Relaxed crystal structures

LiLaTe2 (R-3m), relaxed in r2SCAN+rVV10:
{"group": "R-3m", "cell": {"a": 4.54, "c": 21.137}, "sites": [["Li", "3a", 0, 0, 0], ["La", "3b", 0, 0, 0.5], ["Te", "6c", 0, 0, 0.2547]]}

LiNbN2 (R-3m), relaxed in r2SCAN+rVV10:
{"group": "R-3m", "cell": {"a": 3.081, "c": 15.043}, "sites": [["Li", "3a", 0, 0, 0], ["Nb", "3b", 0, 0, 0.5], ["N", "6c", 0, 0, 0.2401]]}

Li3N (Fm-3m), relaxed in r2SCAN+rVV10:
{"group": "Fm-3m", "cell": {"a": 4.954}, "sites": [["Li", "4a", 0, 0, 0], ["Li", "8c", 0.25, 0.25, 0.25], ["N", "4b", 0.5, 0.5, 0.5]]}

KLi2As (R-3m), relaxed in r2SCAN+rVV10:
{"group": "R-3m", "cell": {"a": 4.414, "c": 16.527}, "sites": [["As", "3a", 0, 0, 0], ["K", "3b", 0, 0, 0.5], ["Li", "6c", 0, 0, 0.3113]]}

NaLi2P (Fm-3m), relaxed in r2SCAN+rVV10:
{"group": "Fm-3m", "cell": {"a": 6.207}, "sites": [["Na", "4a", 0, 0, 0], ["Li", "8c", 0.25, 0.25, 0.25], ["P", "4b", 0.5, 0.5, 0.5]]}

LiVN2 (R-3m), relaxed in r2SCAN+rVV10:
{"group": "R-3m", "cell": {"a": 2.844, "c": 14.814}, "sites": [["Li", "3a", 0, 0, 0], ["V", "3b", 0, 0, 0.5], ["N", "6c", 0, 0, 0.2391]]}

LiNbN2 (Pnma), relaxed in r2SCAN+rVV10:
{"group": "Pnma", "cell": {"a": 6.081, "b": 4.204, "c": 7.312}, "sites": [["Li", "4c", 0.0756, 0.25, 0.6068], ["Nb", "4c", 0.0824, 0.25, 0.1346], ["N", "4c", 0.41, 0.25, 0.1457], ["N", "4c", 0.9207, 0.25, 0.8975]]}

LiNbN2 (I41/amd), relaxed in r2SCAN+rVV10:
{"group": "I4_1/amd", "origin": 1, "cell": {"a": 4.165, "c": 9.194}, "sites": [["Nb", "4a", 0, 0, 0], ["Li", "4b", 0, 0, 0.5], ["N", "8e", 0, 0, 0.2281]]}

LiNbN2 (Fdd2), relaxed in r2SCAN+rVV10:
{"group": "Fdd2", "cell": {"a": 9.158, "b": 5.923, "c": 5.938}, "sites": [["Nb", "8a", 0, 0, 0.029], ["Li", "8a", 0, 0, 0.5122], ["N", "16b", 0.2283, -0.0024, 0.0043]]}

KLi2P (R-3m), relaxed in r2SCAN+rVV10:
{"group": "R-3m", "cell": {"a": 4.294, "c": 16.315}, "sites": [["P", "3a", 0, 0, 0], ["K", "3b", 0, 0, 0.5], ["Li", "6c", 0, 0, 0.3124]]}

LiTlO2 (R-3m), relaxed in r2SCAN+rVV10:
{"group": "R-3m", "cell": {"a": 3.281, "c": 15.093}, "sites": [["Li", "3a", 0, 0, 0], ["Tl", "3b", 0, 0, 0.5], ["O", "6c", 0, 0, 0.2513]]}

KLi2Sb (R-3m), relaxed in r2SCAN:
{"group": "R-3m", "cell": {"a": 4.753, "c": 17.124}, "sites": [["Sb", "3a", 0, 0, 0], ["K", "3b", 0, 0, 0.5], ["Li", "6c", 0, 0, 0.3099]]}

CsLi2P (R-3m), relaxed in r2SCAN:
{"group": "R-3m", "cell": {"a": 4.365, "c": 18.599}, "sites": [["P", "3a", 0, 0, 0], ["Cs", "3b", 0, 0, 0.5], ["Li", "6c", 0, 0, 0.3213]]}

LiCuF2 (R-3m), relaxed in r2SCAN:
{"group": "R-3m", "cell": {"a": 2.873, "c": 17.392}, "sites": [["Li", "3a", 0, 0, 0], ["Cu", "3b", 0, 0, 0.5], ["F", "6c", 0, 0, 0.3952]]}

LiAlS2 (R-3m), relaxed in r2SCAN+rVV10:
{"group": "R-3m", "cell": {"a": 3.482, "c": 17.969}, "sites": [["Li", "3a", 0, 0, 0], ["Al", "3b", 0, 0, 0.5], ["S", "6c", 0, 0, 0.2415]]}
